Relaxed structures from a DFT study of N on O's site next to interstitial H in Si2N2O (Cmc21)

They can include metastable forms, forms that only their symmetry keeps from distorting, and reference structures, such as a clean host or a free molecule. Many lattices were held, and may come from another functional. Learned potentials proposed many of the starting structures, and made any amorphous part.

A supercell with the defect (1 H, 65 N, 31 O and 64 Si atoms, charge -1, net moment 1 μB), relaxed in HSE06:
161
Lattice="4.4423 8.2515 -9.7118 -4.4423 -8.2515 -9.7118 -13.327 -2.7505 0" pbc="T T T"
N -1.951 -0.677 -18.666
Si -11.753 -3.561 -16.996
Si -10.446 -0.791 -16.997
Si -7.315 -0.832 -16.996
Si -1.578 -0.809 -16.993
O -13.329 -3.874 -16.753
O -8.879 -1.183 -16.77
N -11.376 -2.051 -16.247
N -6.383 -2.071 -16.24
N -2.489 -2.065 -16.239
N -6.95 0.678 -16.239
N -1.958 0.7 -16.243
Si -10.458 -4.669 -14.572
Si -7.307 -4.677 -14.569
Si -11.748 -1.911 -14.575
Si -6.013 -1.927 -14.567
Si -2.865 -1.923 -14.567
Si -10.447 0.847 -14.604
Si -7.313 0.824 -14.564
Si -1.584 0.837 -14.572
O -8.882 -4.358 -14.337
O -4.439 -1.608 -14.329
O -8.876 1.143 -14.292
O -0.002 1.14 -14.333
N -10.839 -6.174 -13.813
N -11.367 -3.419 -13.816
N -6.388 -3.435 -13.815
N -2.49 -3.432 -13.816
N -10.84 -0.662 -13.824
N -6.931 -0.684 -13.813
N -1.95 -0.675 -13.815
N -6.39 2.065 -13.811
N -2.497 2.084 -13.82
Si -10.464 -0.813 -12.154
Si -10.461 -6.326 -12.142
Si -7.313 -6.331 -12.14
Si -11.745 -3.569 -12.146
Si -6.021 -3.579 -12.137
Si -2.862 -3.577 -12.139
Si -7.314 -0.833 -12.141
Si -1.569 -0.828 -12.143
Si -6.015 1.918 -12.139
Si -2.867 1.928 -12.147
Si -1.579 4.673 -12.143
Si 1.573 4.676 -12.144
O -8.888 -6.651 -11.908
O -13.317 -3.882 -11.915
O -4.441 -3.881 -11.911
O -8.893 -1.131 -11.915
O -4.44 1.611 -11.902
O -0.002 4.359 -11.903
N -15.277 -7.58 -11.39
N -11.38 -7.568 -11.382
N -10.831 -4.817 -11.387
N -6.935 -4.829 -11.388
N -11.374 -2.062 -11.388
N -6.427 -2.086 -11.385
N -2.457 -2.083 -11.388
N -10.841 0.683 -11.379
N -6.93 0.672 -11.381
N -1.951 0.679 -11.387
N -6.397 3.426 -11.383
N -2.49 3.428 -11.378
N 1.947 6.181 -11.379
Si -16.193 -10.17 -9.711
Si -14.915 -7.416 -9.709
Si -11.761 -7.421 -9.711
Si -6.021 -7.417 -9.708
Si -10.453 -4.671 -9.713
Si -7.298 -4.664 -9.707
Si -11.755 -1.921 -9.716
Si -5.997 -1.93 -9.714
Si -2.886 -1.929 -9.717
O -4.442 -1.492 -9.654
Si -10.456 0.826 -9.712
Si -7.304 0.81 -9.706
Si -1.58 0.814 -9.71
Si -6.02 3.574 -9.711
Si -2.869 3.572 -9.71
Si -1.574 6.328 -9.71
Si 1.576 6.329 -9.709
O -13.333 -7.107 -9.478
O -4.443 -7.111 -9.479
O -8.881 -4.355 -9.48
O -8.88 1.135 -9.476
O -0.004 1.139 -9.48
O -4.445 3.89 -9.475
O 0.001 6.638 -9.466
N -15.269 -8.934 -8.962
N -11.373 -8.928 -8.955
N -10.842 -6.176 -8.956
N -6.945 -6.181 -8.958
N -11.373 -3.427 -8.958
N -6.348 -3.442 -8.973
N -2.538 -3.442 -8.977
N -10.84 -0.678 -8.954
N -1.953 -0.691 -8.952
N -6.394 2.067 -8.954
N -2.493 2.066 -8.954
N -6.938 4.821 -8.957
N -1.953 4.82 -8.953
N 1.958 4.824 -8.952
N -6.929 -0.691 -8.947
Si -10.464 -6.333 -7.285
Si -7.33 -6.291 -7.281
Si -11.754 -3.579 -7.287
Si -5.866 -3.565 -7.289
Si -3.026 -3.562 -7.294
Si -10.455 -0.828 -7.284
Si -7.298 -0.847 -7.273
Si -1.584 -0.849 -7.277
Si -6.021 1.924 -7.282
Si -2.867 1.917 -7.282
Si -1.571 4.673 -7.284
Si 1.58 4.678 -7.282
O -8.898 -6.679 -7.056
O -13.325 -3.889 -7.051
O -8.884 -1.137 -7.049
O -4.444 1.617 -7.041
O 0.005 4.358 -7.049
N -4.445 -4.312 -6.728
N -15.199 -7.522 -6.566
N -7.018 -4.772 -6.56
N -10.834 -4.824 -6.527
N -11.375 -2.072 -6.528
N -6.401 -2.077 -6.503
N -2.482 -2.078 -6.505
N -10.833 0.68 -6.527
N -6.937 0.68 -6.527
N -1.949 0.675 -6.528
N -6.397 3.437 -6.53
N -2.487 3.427 -6.528
H -4.445 -5.185 -6.183
Si -10.463 -4.676 -4.852
Si -7.329 -4.655 -4.886
Si -11.758 -1.927 -4.858
Si -6.014 -1.931 -4.853
Si -2.87 -1.931 -4.855
Si -10.457 0.823 -4.855
Si -7.307 0.823 -4.856
Si -1.578 0.821 -4.857
O -8.901 -4.351 -4.581
O -4.442 -1.613 -4.583
O -8.883 1.14 -4.615
O -0.003 1.149 -4.621
N -11.393 -3.436 -4.101
N -6.411 -3.429 -4.091
N -2.478 -3.429 -4.092
N -10.833 -0.686 -4.102
N -6.924 -0.673 -4.091
N -1.955 -0.677 -4.091
N -2.495 2.067 -4.102
Si -11.759 -3.581 -2.426
Si -10.457 -0.831 -2.429
Si -7.309 -0.826 -2.427
Si -1.579 -0.826 -2.425
O -13.332 -3.897 -2.18
O -8.883 -1.15 -2.193
N -11.377 -2.076 -1.673
N -6.392 -2.07 -1.667
N -1.953 0.679 -1.668
